Relaxed point defects in MgCdSn2As4 (I-4)

Each is one defect in a periodic cell, named by the atoms that it adds and removes. Nearby atoms may have rearranged, and its site needn't be the most stable one. Unless it was free, the lattice is the bulk crystal's, which may come from another functional.

One As vacancy (As23Cd6Mg6Sn12, charge -3), relaxed in r2SCAN+rVV10:
47
Lattice="3.0468 -9.1404 -5.9543 3.0468 9.1404 -5.9543 9.1404 -3.0468 5.9543" pbc="T T T"
Cd 6.22 -3.094 -8.931
Cd 6.087 3.08 -8.899
As 7.783 -4.715 -7.49
As 4.537 -1.525 -7.506
As 10.665 -1.543 -7.435
As 7.637 1.518 -7.401
As 4.565 4.657 -7.402
Sn 6.122 -6.025 -5.975
Sn 6.035 -0.023 -5.979
Mg 9.117 -3.072 -5.932
Mg 9.109 3.087 -5.863
Sn 6.206 6.021 -5.828
As 10.782 -4.617 -4.653
As 7.635 -7.605 -4.524
As 4.578 -4.5 -4.476
As 13.718 -1.528 -4.485
As 4.57 1.539 -4.529
As 10.706 1.549 -4.474
As 4.626 7.658 -4.506
As 7.657 -1.423 -4.441
As 7.488 4.3 -4.25
Cd 9.198 -6.001 -3.061
Sn 12.105 -3.034 -3.05
Sn 6.132 -9.112 -2.972
Sn 6.117 -2.977 -2.974
Cd 3.08 -0.006 -2.979
Cd 8.876 0.494 -2.824
Sn 6.243 2.322 -2.599
As 10.571 -1.402 -1.584
As 10.716 -7.622 -1.529
As 7.59 -4.556 -1.47
As 4.663 -1.479 -1.391
As 1.504 1.512 -1.435
As 10.568 4.451 -1.39
Mg 6.25 0.352 -0.218
Sn 8.915 2.544 -0.244
Sn 9.161 -9.122 -0.03
Mg 12.172 -6.065 -0.026
Sn 9.125 -2.959 -0.04
Mg 12.178 0.003 -0.021
Mg 12.131 6.033 -0.012
As 10.627 -4.54 1.444
As 7.566 -1.387 1.385
As 10.705 1.523 1.46
Cd 6.103 -3.13 2.899
Sn 9.214 -0.002 2.941
Sn 9.113 -6.023 3

One As vacancy (As23Cd6Mg6Sn12, charge +1), relaxed in r2SCAN+rVV10:
47
Lattice="3.0468 -9.1404 -5.9543 3.0468 9.1404 -5.9543 9.1404 -3.0468 5.9543" pbc="T T T"
Cd 6.045 -3.039 -9.014
As 7.63 -4.58 -7.467
As 4.569 -1.525 -7.404
As 10.652 -1.511 -7.444
As 7.659 1.526 -7.449
As 4.558 4.563 -7.407
Sn 6.068 -6.07 -5.976
Mg 9.097 -3.017 -5.966
Sn 6.101 0.049 -5.962
Mg 3.034 -3.026 -5.926
Mg 3.087 3.083 -5.852
Mg 9.125 3.06 -5.946
Sn 6.084 6.068 -5.921
As 10.632 -4.556 -4.551
As 7.612 -7.578 -4.504
As 4.571 -4.545 -4.49
As 7.565 -1.53 -4.469
As 13.695 -1.54 -4.502
As 10.69 1.586 -4.484
As 4.586 7.65 -4.504
As 4.723 1.614 -4.363
As 7.656 4.561 -4.442
Cd 9.413 -0.257 -3.161
Sn 6.114 -9.134 -2.997
Cd 3.041 -6.095 -2.991
Cd 9.174 -6.073 -2.974
Sn 6.093 -3.077 -2.965
Sn 12.214 -3.109 -3.035
Cd 3.057 0.063 -3.028
Sn 12.19 3.066 -2.925
Sn 6.313 3.037 -2.776
As 10.688 -7.611 -1.456
As 7.607 -4.568 -1.466
As 4.547 -1.565 -1.513
As 1.491 1.53 -1.482
As 10.783 -1.577 -1.392
As 10.614 4.508 -1.444
Sn 8.861 2.935 -0.255
Sn 9.137 -9.135 -0.013
Sn 9.139 -3.057 0.003
Mg 12.147 6.08 -0.018
Mg 5.95 -0.123 0.086
As 7.671 -1.453 1.439
As 10.536 1.552 1.366
As 10.641 -4.579 1.497
Cd 6.164 -3.003 2.957
Sn 9.161 0.046 2.977

One As vacancy (As23Cd6Mg6Sn12, charge -1), relaxed in r2SCAN+rVV10:
47
Lattice="3.0468 -9.1404 -5.9543 3.0468 9.1404 -5.9543 9.1404 -3.0468 5.9543" pbc="T T T"
Cd 6.204 -3.08 -8.867
As 7.737 -4.731 -7.482
As 4.544 -1.523 -7.464
As 10.653 -1.517 -7.445
As 7.667 1.519 -7.449
As 4.603 4.643 -7.417
Sn 6.088 -6.053 -5.963
Mg 9.106 -3.087 -6.001
Sn 6.016 0.054 -6.003
Mg 9.087 3.104 -5.922
Mg 3.033 3.167 -5.928
As 10.7 -4.527 -4.559
As 7.524 -1.554 -4.561
As 4.52 1.584 -4.558
As 7.663 -7.585 -4.543
As 4.564 -4.508 -4.49
As 13.699 -1.524 -4.501
As 10.683 1.594 -4.499
As 4.599 7.649 -4.484
As 7.54 4.449 -4.354
Cd 9.294 -0.219 -3.219
Sn 6.153 -9.118 -3.024
Cd 3.049 -6.078 -2.985
Cd 9.167 -6.004 -3.008
Sn 12.171 -3.052 -3.019
Cd 3.085 0.016 -2.974
Sn 6.065 -3.013 -2.945
Sn 12.147 3.092 -2.903
Sn 6.241 2.609 -2.813
As 10.691 -7.614 -1.502
As 7.584 -4.54 -1.458
As 10.701 -1.505 -1.436
As 4.699 -1.425 -1.384
As 1.483 1.485 -1.411
As 10.5 4.402 -1.37
Mg 6.361 0.36 -0.208
Sn 9.143 -9.118 -0.03
Mg 12.143 -6.05 0.005
Sn 9.104 -2.999 0.022
Sn 8.84 2.669 -0.02
Mg 12.091 5.999 -0.014
Sn 3.129 -3.041 0.078
As 7.585 -1.383 1.417
As 10.603 -4.559 1.504
As 10.678 1.563 1.551
Cd 6.133 -3.081 2.948
Sn 9.209 -0.011 2.99

One Mg vacancy (As24Cd6Mg5Sn12, charge -2), relaxed in r2SCAN+rVV10:
47
Lattice="3.0468 -9.1404 -5.9543 3.0468 9.1404 -5.9543 9.1404 -3.0468 5.9543" pbc="T T T"
Cd 6.177 -2.927 -9.083
Cd 6.011 2.897 -9.094
Sn 9.078 -0.08 -9.004
As 7.595 -4.566 -7.472
As 4.548 -1.524 -7.466
As 7.616 1.491 -7.46
As 4.608 4.536 -7.483
As 10.646 -1.508 -7.441
Sn 6.04 -6.132 -6.014
Mg 9.142 -3.067 -5.975
Sn 6.06 -0.004 -5.96
Mg 9.123 3.016 -5.956
Mg 3.072 3.073 -5.952
Sn 12.237 -0.045 -5.922
Sn 6.071 6.096 -5.921
As 13.831 -1.795 -4.777
As 4.457 7.826 -4.779
As 7.57 -7.633 -4.493
As 4.575 -4.572 -4.495
As 10.675 -4.554 -4.479
As 7.597 -1.552 -4.497
As 10.707 1.547 -4.478
As 4.544 1.519 -4.437
As 7.646 4.56 -4.442
Cd 9.122 -6.102 -2.989
Sn 6.069 -3.048 -2.976
Sn 12.239 -2.99 -3.046
Cd 9.14 0.009 -2.981
Sn 6.095 3.05 -2.973
Sn 12.154 3.087 -2.893
Cd 2.908 0.073 -2.838
Cd 9.272 6.006 -2.823
As 10.674 -7.63 -1.481
As 7.588 -4.553 -1.461
As 4.578 -1.53 -1.462
As 10.703 -1.532 -1.471
As 7.611 1.557 -1.446
As 1.265 1.412 -1.217
As 10.929 4.686 -1.191
Mg 12.185 -6.091 -0.005
Sn 9.15 -3.042 0.02
Mg 6.097 0.001 0.029
Sn 9.195 3.1 -0.011
As 10.658 -4.596 1.495
As 7.628 -1.512 1.503
As 10.651 1.5 1.481
Sn 9.189 -0.041 3.037

One Cd vacancy (As24Cd5Mg6Sn12, charge -2), relaxed in r2SCAN+rVV10:
47
Lattice="3.0468 -9.1404 -5.9543 3.0468 9.1404 -5.9543 9.1404 -3.0468 5.9543" pbc="T T T"
Mg 6.027 0.135 -11.743
Cd 6.082 -3.01 -8.931
Sn 9.121 0.046 -8.891
As 7.384 1.614 -7.72
As 4.761 4.475 -7.737
As 7.63 -4.579 -7.417
As 10.659 -1.495 -7.406
As 4.52 -1.559 -7.342
Mg 8.999 2.964 -6.11
Mg 3.18 3.121 -6.102
Sn 6.156 0.033 -6.021
Sn 6.006 6.057 -6.037
Sn 6.047 -6.035 -5.881
Mg 9.157 -3.05 -5.947
Sn 12.253 -0.056 -5.869
Mg 3.117 -3.182 -5.8
As 10.648 1.587 -4.565
As 7.616 -7.643 -4.499
As 10.703 -4.546 -4.459
As 7.587 -1.56 -4.494
As 4.577 1.539 -4.527
As 7.585 4.543 -4.546
As 4.598 7.653 -4.496
As 4.446 -4.805 -4.204
As 13.837 -1.302 -4.167
Cd 9.132 -6.098 -2.95
Sn 6.018 -3.078 -3.023
Sn 12.265 -3.035 -2.973
Cd 3.045 -0.001 -2.985
Cd 9.179 -0.005 -3.02
Sn 6.078 3.05 -2.998
Cd 9.113 6.07 -2.991
Sn 12.181 3.025 -2.948
As 7.56 -4.54 -1.472
As 4.595 -1.535 -1.457
As 10.709 -1.544 -1.473
As 7.616 1.542 -1.493
As 10.707 -7.632 -1.441
As 1.51 1.525 -1.434
As 10.709 4.611 -1.421
Sn 9.148 -3.053 -0.008
Mg 6.113 0.001 -0.004
Sn 9.154 3.058 0.004
As 10.703 1.48 1.422
As 10.641 -4.613 1.463
As 7.645 -1.505 1.476
Sn 9.176 0.001 2.988

One Sn vacancy (As24Cd6Mg6Sn11, charge -4), relaxed in r2SCAN+rVV10:
47
Lattice="3.0468 -9.1404 -5.9543 3.0468 9.1404 -5.9543 9.1404 -3.0468 5.9543" pbc="T T T"
Mg 6.092 -0.011 -11.899
Cd 6.281 -3.131 -8.788
Cd 6.063 3.04 -8.826
As 4.582 -1.541 -7.457
As 10.651 -1.55 -7.461
As 7.656 1.5 -7.349
As 4.544 4.604 -7.308
Sn 6.136 -5.941 -6.051
Mg 9.017 -3.208 -6.143
Sn 12.136 0.012 -5.956
Sn 5.989 0.049 -5.851
Mg 8.999 3.166 -5.762
Mg 3.204 2.912 -5.74
As 7.584 -7.636 -4.585
As 10.689 -4.582 -4.59
As 7.641 -1.603 -4.558
As 13.677 -1.538 -4.473
As 4.611 7.642 -4.497
As 4.527 -4.559 -4.445
As 10.635 1.532 -4.435
As 4.942 1.729 -4.21
As 7.29 4.385 -4.229
Cd 9.099 -6.076 -3.056
Cd 3.118 0.182 -3.146
Cd 9.079 5.959 -3.146
Sn 6.106 -9.104 -2.985
Sn 12.156 -3.107 -2.991
Sn 6.074 -3.005 -2.987
Sn 12.192 3.032 -2.92
Cd 9.006 0.003 -2.834
As 7.449 1.813 -1.775
As 4.78 4.214 -1.738
As 10.66 -7.618 -1.489
As 7.54 -4.586 -1.453
As 4.564 -1.451 -1.521
As 1.493 1.544 -1.454
As 10.74 -1.526 -1.438
As 10.658 4.548 -1.442
Mg 6.219 0.147 -0.204
Sn 9.094 2.853 -0.099
Mg 12.18 -6.075 0.002
Sn 9.122 -3.038 -0.02
Sn 3.21 -3.071 0.082
As 7.588 -1.469 1.427
As 10.634 -4.568 1.486
As 10.723 1.516 1.504
Sn 9.16 0.005 2.955

One Sn vacancy (As24Cd6Mg6Sn11, charge -3, atomic moments summing to 0.5 μB), relaxed in r2SCAN+rVV10:
47
Lattice="3.0468 -9.1404 -5.9543 3.0468 9.1404 -5.9543 9.1404 -3.0468 5.9543" pbc="T T T"
Cd 6.256 -3.15 -8.869
Cd 6.081 3.049 -8.838
As 4.59 -1.563 -7.462
As 10.669 -1.547 -7.467
As 7.652 1.507 -7.346
As 4.551 4.598 -7.312
Mg 9.071 -3.169 -6.107
Sn 6.147 -5.976 -6.033
Sn 12.143 0.004 -5.954
Sn 5.983 0.051 -5.873
Mg 3.048 9.129 -5.944
Mg 3.207 2.905 -5.76
Mg 8.993 3.179 -5.769
As 7.614 -1.594 -4.561
As 7.573 -7.64 -4.54
As 4.549 -4.558 -4.46
As 10.679 -4.563 -4.542
As 13.691 -1.533 -4.473
As 10.656 1.568 -4.461
As 4.62 7.628 -4.497
As 4.938 1.71 -4.216
As 7.295 4.377 -4.214
Cd 3.11 0.173 -3.154
Sn 6.091 -9.115 -2.96
Cd 9.098 -6.085 -3.023
Sn 12.176 -3.086 -2.983
Sn 6.074 -3.011 -2.977
Cd 9.046 0.019 -2.953
Sn 12.203 3.037 -2.914
As 7.411 1.765 -1.712
As 4.827 4.233 -1.696
As 10.663 -7.622 -1.476
As 4.54 -1.473 -1.525
As 1.503 1.537 -1.46
As 10.657 4.567 -1.46
As 7.539 -4.584 -1.449
As 10.718 -1.504 -1.448
Mg 6.132 0.11 -0.148
Sn 9.078 2.936 -0.084
Mg 12.181 -6.08 0.006
Sn 9.123 -3.04 -0.026
Sn 3.207 -3.093 0.087
As 7.602 -1.465 1.419
As 10.634 -4.569 1.484
As 10.69 1.493 1.463
Cd 6.033 -3.165 2.78
Sn 9.151 0.003 2.966

One interstitial As atom (As25Cd6Mg6Sn12, charge +3), relaxed in r2SCAN+rVV10:
49
Lattice="3.0468 -9.1404 -5.9543 3.0468 9.1404 -5.9543 9.1404 -3.0468 5.9543" pbc="T T T"
Cd 6.164 -2.957 -9.015
Sn 9.079 -0.027 -8.899
As 4.435 4.467 -7.565
As 7.697 -4.486 -7.492
As 4.613 -1.492 -7.48
As 10.7 -1.49 -7.51
As 7.623 1.591 -7.509
Sn 6.001 5.934 -6.157
Sn 6.123 -6.009 -6.127
Mg 3.111 -2.994 -5.991
Mg 9.203 -3.007 -5.995
Sn 6.142 0.018 -6.017
Mg 3.054 3.016 -5.916
As 4.635 -4.568 -4.558
As 10.755 -4.481 -4.556
As 7.633 -1.537 -4.557
As 13.71 -1.548 -4.589
As 7.606 4.545 -4.591
As 4.68 7.642 -4.635
As 7.624 -7.501 -4.466
As 4.657 1.541 -4.521
As 10.631 1.536 -4.522
Cd 3.029 -6.081 -3.124
Sn 6.116 -3.028 -3.064
Cd 3.062 0.019 -3.09
Sn 12.262 -3.02 -3.015
Cd 9.184 -0.105 -3.033
Sn 6.083 3.095 -3.009
Cd 9.256 -5.909 -2.93
As 4.518 -1.602 -1.569
As 1.567 1.561 -1.568
As 10.825 4.664 -1.607
As 7.562 -4.519 -1.516
As 10.762 -1.514 -1.511
As 7.725 1.597 -1.504
As 10.67 -7.558 -1.444
Sn 9.179 -3.032 -0.163
Mg 6.124 -6.106 -0.054
Sn 9.311 3.212 -0.065
Sn 9.141 -9.113 -0.02
Mg 0.087 0.074 -0.048
Mg 5.087 -1.032 0.836
As 7.014 1.096 0.815
As 10.639 -4.543 1.378
As 7.713 -1.357 1.391
As 10.718 1.572 1.418
Sn 9.154 -6.097 2.85
Cd 6.099 -3.094 2.91
Sn 9.223 0.161 3.035

One interstitial As atom (As25Cd6Mg6Sn12, charge -1), loosely relaxed in r2SCAN+rVV10:
49
Lattice="3.0468 -9.1404 -5.9543 3.0468 9.1404 -5.9543 9.1404 -3.0468 5.9543" pbc="T T T"
Cd 5.937 -2.65 -8.952
Cd 6.045 3.086 -8.865
As 7.31 -4.295 -7.468
As 7.58 1.524 -7.375
As 4.512 4.664 -7.401
As 10.525 -1.505 -7.291
As 4.422 -1.41 -7.3
Mg 9.302 -3.493 -6.056
Sn 6.061 -6.02 -5.959
Mg 15.176 -3.03 -5.888
Sn 6.126 -0.031 -5.901
As 7.667 -1.742 -4.655
As 7.647 -7.602 -4.561
As 4.471 1.501 -4.601
As 10.735 1.651 -4.602
As 7.503 4.584 -4.493
As 4.634 7.75 -4.475
As 10.896 -4.684 -4.446
As 4.552 -4.548 -4.411
As 13.665 -1.529 -4.401
Cd 9.128 0.003 -3.394
Sn 5.646 3.293 -3.15
Cd 9.139 -6.045 -2.995
Sn 6.096 -2.995 -2.976
Sn 6.129 -9.029 -2.916
Sn 12.11 -2.992 -2.876
Cd 2.993 0.078 -2.94
Cd 8.975 6.041 -2.819
As 10.666 -7.634 -1.483
As 7.573 -4.533 -1.469
As 4.616 -1.435 -1.487
As 10.504 -1.443 -1.543
As 1.454 1.535 -1.377
As 10.669 4.547 -1.419
As 8.268 0.969 -1.139
As 6.485 2.668 -0.879
Mg 12.123 -0.019 -0.099
Sn 9.163 -9.164 -0.002
Mg 6.022 -6.025 -0.013
Sn 3.055 -2.951 -0.023
Sn 9.073 -2.99 0.034
Mg 12.148 -6.139 0.05
Mg 6.194 -0.04 0.052
Sn 9.477 2.833 0.142
As 10.651 -4.534 1.451
As 7.557 -1.594 1.651
As 10.942 1.397 1.727
Sn 9.136 -6.016 2.967
Sn 9.158 -0.015 3.014

One interstitial As atom (As25Cd6Mg6Sn12, charge -3), loosely relaxed in r2SCAN+rVV10:
49
Lattice="3.0468 -9.1404 -5.9543 3.0468 9.1404 -5.9543 9.1404 -3.0468 5.9543" pbc="T T T"
Mg 6.035 -0.171 -11.602
Cd 5.769 -3.004 -8.984
Cd 6.074 3.001 -8.911
As 7.478 -4.48 -7.472
As 4.608 4.748 -7.523
As 10.625 -1.513 -7.376
As 4.382 -1.449 -7.397
As 7.609 1.467 -7.39
Mg 3.064 -3.133 -5.958
Mg 9.12 -3.131 -5.999
Sn 6.16 -6.126 -5.936
Sn 5.965 0.013 -5.898
Sn 12.139 -0.009 -5.859
Mg 9.129 3.016 -5.932
As 4.222 1.634 -4.715
As 10.697 -4.629 -4.647
As 7.58 -1.592 -4.57
As 7.45 4.486 -4.593
As 7.69 -7.698 -4.497
As 4.594 -4.617 -4.465
As 13.581 -1.597 -4.366
As 10.607 1.514 -4.385
As 4.672 7.506 -4.331
Sn 5.761 3.055 -3.126
Cd 8.93 6.04 -3.078
Sn 6.124 -9.127 -2.952
Cd 9.246 -6.122 -3.016
Sn 6.114 -3.075 -2.987
Sn 11.905 -3.085 -2.962
Cd 2.98 0.023 -2.984
Cd 8.691 0.188 -2.916
As 10.787 4.86 -1.651
As 10.432 -1.469 -1.603
As 7.615 -4.624 -1.484
As 4.715 -1.412 -1.52
As 7.429 2.01 -1.525
As 10.697 -7.754 -1.429
As 1.525 1.254 -1.112
Mg 12.043 0.167 -0.402
Sn 3.125 -2.923 -0.065
Mg 6.359 0.176 -0.127
Sn 9.101 -3.028 -0.002
As 9.656 1.168 0.043
Sn 10.072 3.611 0.605
As 10.671 -4.6 1.375
As 7.515 -1.552 1.472
As 11.055 0.684 2.032
Sn 9.091 -5.972 2.935
Sn 9.106 -0.409 3.259

One interstitial As atom (As25Cd6Mg6Sn12, charge +2, atomic moments summing to 0.5 μB), loosely relaxed in r2SCAN+rVV10:
49
Lattice="3.0468 -9.1404 -5.9543 3.0468 9.1404 -5.9543 9.1404 -3.0468 5.9543" pbc="T T T"
Cd 6.214 -3.016 -8.949
Sn 8.965 0.109 -8.881
As 10.646 -1.411 -7.571
As 4.611 -1.517 -7.488
As 4.427 4.536 -7.516
As 7.696 -4.561 -7.406
As 7.511 1.61 -7.38
Sn 5.998 5.987 -6.075
Sn 6.061 -6.014 -6.001
Mg 3.083 -3.004 -6.019
Mg 9.227 -2.983 -6.038
Sn 6.057 0.003 -5.948
Mg 3.055 3.003 -5.942
As 10.756 -4.497 -4.596
As 7.606 -1.573 -4.566
As 13.72 -1.525 -4.589
As 10.678 1.546 -4.579
As 4.622 7.656 -4.567
As 4.561 -4.509 -4.509
As 4.575 1.523 -4.455
As 7.565 4.528 -4.545
As 7.484 -7.544 -4.433
Cd 2.995 -6.056 -3.06
Cd 9.214 -6.011 -3.076
Sn 12.279 -3.05 -3.052
Cd 9.267 -0.154 -3.144
Sn 6.114 -3.045 -3.02
Cd 3.022 0.009 -2.972
Sn 6.071 3.036 -2.962
As 10.815 4.733 -1.655
As 7.909 1.601 -1.616
As 10.686 -7.556 -1.523
As 7.602 -4.577 -1.546
As 4.538 -1.603 -1.514
As 10.781 -1.552 -1.541
As 1.537 1.6 -1.511
Sn 9.224 -3.095 -0.18
Sn 9.171 -9.11 -0.086
Sn 9.363 3.231 -0.092
Mg 6.103 -6.075 -0.037
Mg 0.074 0.065 -0.042
As 7.215 0.96 0.632
Mg 5.166 -0.843 0.826
As 7.806 -1.407 1.343
As 10.685 -4.557 1.402
As 10.774 1.59 1.405
Sn 9.146 -6.075 2.851
Cd 6.053 -3.03 2.871
Sn 9.256 0.157 2.981

One interstitial As atom (As25Cd6Mg6Sn12, charge -2, atomic moments summing to 0.5 μB), loosely relaxed in r2SCAN+rVV10:
49
Lattice="3.0468 -9.1404 -5.9543 3.0468 9.1404 -5.9543 9.1404 -3.0468 5.9543" pbc="T T T"
Mg 6.055 -0.104 -11.63
Cd 5.801 -3.004 -9.027
Sn 9.136 0.02 -8.897
Cd 6.06 3.022 -8.908
As 7.484 -4.483 -7.472
As 4.406 -1.469 -7.453
As 4.583 4.721 -7.487
As 10.611 -1.497 -7.376
As 7.596 1.489 -7.387
Mg 3.081 -3.121 -5.964
Mg 9.099 -3.095 -5.999
Sn 6.162 -6.113 -5.927
Sn 5.987 -0.016 -5.937
Sn 12.137 0.005 -5.871
Mg 9.126 3.034 -5.932
As 4.296 1.594 -4.712
As 10.652 -4.61 -4.614
As 7.463 4.499 -4.566
As 7.663 -7.711 -4.494
As 4.593 -4.608 -4.461
As 7.577 -1.568 -4.535
As 13.58 -1.58 -4.38
As 10.616 1.54 -4.395
As 4.632 7.529 -4.36
Sn 5.784 3.056 -3.114
Cd 8.931 6.072 -3.061
Cd 9.221 -6.156 -3.007
Sn 6.107 -3.073 -2.973
Sn 11.93 -3.07 -2.968
Cd 3.013 0.02 -2.985
Cd 8.733 0.223 -2.924
As 10.437 -1.481 -1.602
As 10.81 4.871 -1.64
As 7.617 -4.627 -1.489
As 4.701 -1.43 -1.496
As 7.421 1.998 -1.488
As 10.701 -7.732 -1.427
As 1.556 1.28 -1.142
Mg 12.059 0.105 -0.357
Sn 3.109 -2.94 -0.052
Mg 6.335 0.148 -0.091
Sn 9.111 -3.052 -0.003
As 9.592 1.041 0.079
Sn 9.859 3.521 0.41
As 10.691 -4.599 1.388
As 7.565 -1.558 1.497
As 11.104 0.724 2.046
Sn 9.124 -5.989 2.937
Sn 9.131 -0.361 3.269

One interstitial Sn atom (As24Cd6Mg6Sn13, charge +4), loosely relaxed in r2SCAN+rVV10:
49
Lattice="3.0468 -9.1404 -5.9543 3.0468 9.1404 -5.9543 9.1404 -3.0468 5.9543" pbc="T T T"
Mg 6.097 0.009 -11.822
Cd 6.045 -2.791 -8.991
Cd 6.056 3.004 -8.93
Sn 9.107 -0.057 -8.768
As 7.645 -4.684 -7.404
As 10.74 -1.501 -7.427
As 7.638 1.558 -7.402
As 4.562 4.554 -7.418
As 4.553 -1.472 -7.339
Sn 5.799 -6.172 -6.058
Mg 9.165 -2.866 -5.973
Sn 6.128 0.042 -5.927
Sn 12.138 0.042 -5.877
Mg 3.118 3.085 -5.885
Sn 9.15 -6.075 -5.709
As 7.416 -7.798 -4.691
As 10.883 -4.42 -4.57
As 7.685 4.607 -4.553
As 4.482 -4.59 -4.521
As 7.553 -1.565 -4.466
As 13.639 -1.563 -4.475
As 4.584 1.503 -4.462
As 4.689 7.672 -4.507
As 10.627 1.58 -4.412
Sn 6.151 3.081 -3.175
Cd 9.233 -0.176 -3.057
Cd 2.961 -0.035 -3.07
Sn 6.015 -3.1 -3.046
Cd 9.115 -6.105 -2.785
Sn 12.23 -2.884 -2.757
As 4.507 -1.574 -1.612
As 1.359 1.432 -1.601
As 10.664 -7.67 -1.459
As 7.537 -4.527 -1.511
As 10.824 4.631 -1.532
As 7.652 1.688 -1.398
As 10.642 -1.472 -1.305
Mg 6.065 -0.196 -0.159
Sn 3.072 -3.063 -0.056
Mg 6.134 -6.099 -0.005
Mg 12.159 -6.105 -0.042
Sn 9.089 -3.083 0.014
Sn 9.483 3.108 0.024
As 10.625 -4.637 1.389
As 7.574 -1.511 1.413
As 10.75 1.474 1.609
Sn 9.046 -0.02 2.929
Sn 9.208 -6.113 2.976
Cd 6.133 -3.062 2.975

One interstitial Sn atom (As24Cd6Mg6Sn13, charge +2), loosely relaxed in r2SCAN+rVV10:
49
Lattice="3.0468 -9.1404 -5.9543 3.0468 9.1404 -5.9543 9.1404 -3.0468 5.9543" pbc="T T T"
Mg 6.157 -0.033 -11.803
Cd 6.084 -3.074 -8.948
Sn 9.171 -0.083 -8.873
Cd 6.089 3.017 -8.92
As 7.677 1.498 -7.457
As 7.639 -4.591 -7.442
As 10.672 -1.581 -7.379
As 4.593 -1.518 -7.442
As 4.543 4.561 -7.439
Mg 3.097 -3.082 -6.044
Sn 6.136 -0.005 -5.988
Sn 6.088 6.047 -5.965
Sn 6.155 -6.084 -5.938
Mg 9.122 -3.096 -5.94
Sn 12.184 -0.042 -5.929
Mg 9.107 2.973 -5.896
As 7.63 -7.69 -4.474
As 4.56 -4.611 -4.523
As 10.712 -4.609 -4.501
As 7.61 -1.564 -4.504
As 13.71 -1.574 -4.487
As 10.719 1.543 -4.488
As 4.633 1.563 -4.55
As 7.614 4.537 -4.494
As 4.635 7.58 -4.456
Cd 3.066 0.003 -3.161
Sn 6.013 -3.019 -3.056
Sn 12.215 -3.072 -2.963
Cd 9.163 -0.019 -3.038
Sn 6.094 3.06 -2.994
Cd 8.78 -5.871 -2.731
As 4.459 -1.579 -1.586
As 10.877 4.725 -1.648
As 10.686 -7.691 -1.506
As 10.702 -1.53 -1.519
As 7.68 1.582 -1.514
As 1.685 1.361 -1.359
As 7.368 -4.367 -1.289
Mg 6.026 -0.152 -0.217
Sn 9.369 3.215 -0.213
Sn 9.185 -3.001 -0.026
Mg 12.187 -0.012 -0.025
As 10.697 -4.613 1.331
As 7.685 -1.462 1.46
As 10.639 1.477 1.452
Sn 7.468 1.634 1.573
Sn 9.246 -6.093 2.901
Cd 6.074 -3 2.895
Sn 9.337 -0.196 3.132

One interstitial Sn atom (As24Cd6Mg6Sn13, charge +3, atomic moments summing to 0.6 μB), relaxed in r2SCAN+rVV10:
49
Lattice="3.0468 -9.1404 -5.9543 3.0468 9.1404 -5.9543 9.1404 -3.0468 5.9543" pbc="T T T"
Mg 6.1 0.007 -11.855
Cd 6.023 -2.881 -8.988
Cd 6.079 3.038 -8.903
Sn 9.067 -0.093 -8.793
As 7.594 -4.625 -7.474
As 4.553 -1.491 -7.358
As 10.707 -1.523 -7.413
As 7.631 1.534 -7.393
As 4.557 4.581 -7.417
Sn 5.854 -6.143 -5.997
Mg 9.16 -2.931 -5.945
Sn 6.114 0.018 -5.927
Sn 12.165 0.021 -5.902
Mg 3.089 3.082 -5.927
Sn 9.149 -6.094 -5.811
As 7.676 4.601 -4.566
As 7.452 -7.741 -4.546
As 4.501 -4.552 -4.494
As 7.569 -1.565 -4.467
As 13.705 -1.524 -4.482
As 4.56 1.509 -4.499
As 4.629 7.635 -4.504
As 10.814 -4.481 -4.445
As 10.659 1.568 -4.449
Sn 6.129 3.075 -3.188
Cd 9.233 -0.135 -3.061
Sn 6.042 -3.075 -3.01
Cd 2.989 -0.022 -3.042
Cd 9.112 -6.109 -2.806
Sn 12.278 -2.904 -2.829
As 4.536 -1.543 -1.566
As 1.409 1.466 -1.561
As 10.676 -7.666 -1.455
As 7.55 -4.53 -1.482
As 7.688 1.611 -1.51
As 10.773 4.622 -1.519
As 10.671 -1.5 -1.373
Mg 6.076 -0.131 -0.104
Mg 6.13 -6.111 -0.008
Mg 12.153 -6.093 -0.023
Sn 9.114 -3.067 0.006
Sn 3.066 -3.043 -0.044
Sn 9.39 3.106 0.028
As 10.63 -4.615 1.42
As 7.599 -1.505 1.422
As 10.708 1.467 1.548
Sn 9.072 -0.016 2.947
Sn 9.182 -6.1 2.977
Cd 6.116 -3.045 2.961

One interstitial Sn atom (As24Cd6Mg6Sn13, charge +1, atomic moments summing to 0.6 μB), relaxed in r2SCAN+rVV10:
49
Lattice="3.0468 -9.1404 -5.9543 3.0468 9.1404 -5.9543 9.1404 -3.0468 5.9543" pbc="T T T"
Mg 6.099 -0.115 -11.768
Cd 6.006 -3.161 -8.942
Sn 9.117 -0.061 -8.893
Cd 6.055 3.034 -8.921
As 4.569 -1.507 -7.47
As 7.596 -4.613 -7.416
As 10.619 -1.561 -7.381
As 7.628 1.506 -7.444
As 4.494 4.59 -7.448
Mg 3.114 -3.101 -6.062
Sn 6.091 -0.005 -5.978
Sn 12.186 -0.033 -5.96
Sn 6.059 6.064 -5.98
Sn 6.168 -6.134 -5.866
Mg 9.103 -3.108 -5.936
Mg 9.101 2.978 -5.913
As 4.564 -4.603 -4.503
As 10.73 -4.612 -4.533
As 7.593 -1.559 -4.502
As 13.692 -1.572 -4.493
As 10.707 1.537 -4.506
As 4.577 1.563 -4.535
As 7.567 4.525 -4.525
As 7.667 -7.696 -4.409
As 4.588 7.51 -4.41
Cd 3.069 -0.028 -3.094
Sn 12.172 -3.056 -2.98
Sn 6.038 -3.041 -3.025
Cd 9.134 0 -3.029
Sn 6.061 3.058 -2.987
Cd 8.888 -5.932 -2.748
As 10.902 4.904 -1.845
As 10.751 -7.746 -1.518
As 4.523 -1.573 -1.535
As 10.676 -1.517 -1.515
As 7.724 1.666 -1.518
As 7.436 -4.424 -1.315
As 1.729 1.235 -1.194
Sn 9.496 3.359 -0.308
Mg 6.07 -0.067 -0.187
Sn 9.182 -3.001 -0.007
Mg 12.144 0.01 -0.014
As 10.735 -4.616 1.314
As 10.532 1.445 1.445
As 7.727 -1.421 1.468
Sn 7.71 1.614 1.531
Cd 5.966 -2.905 2.787
Sn 9.226 -6.058 2.859
Sn 9.459 -0.309 3.228
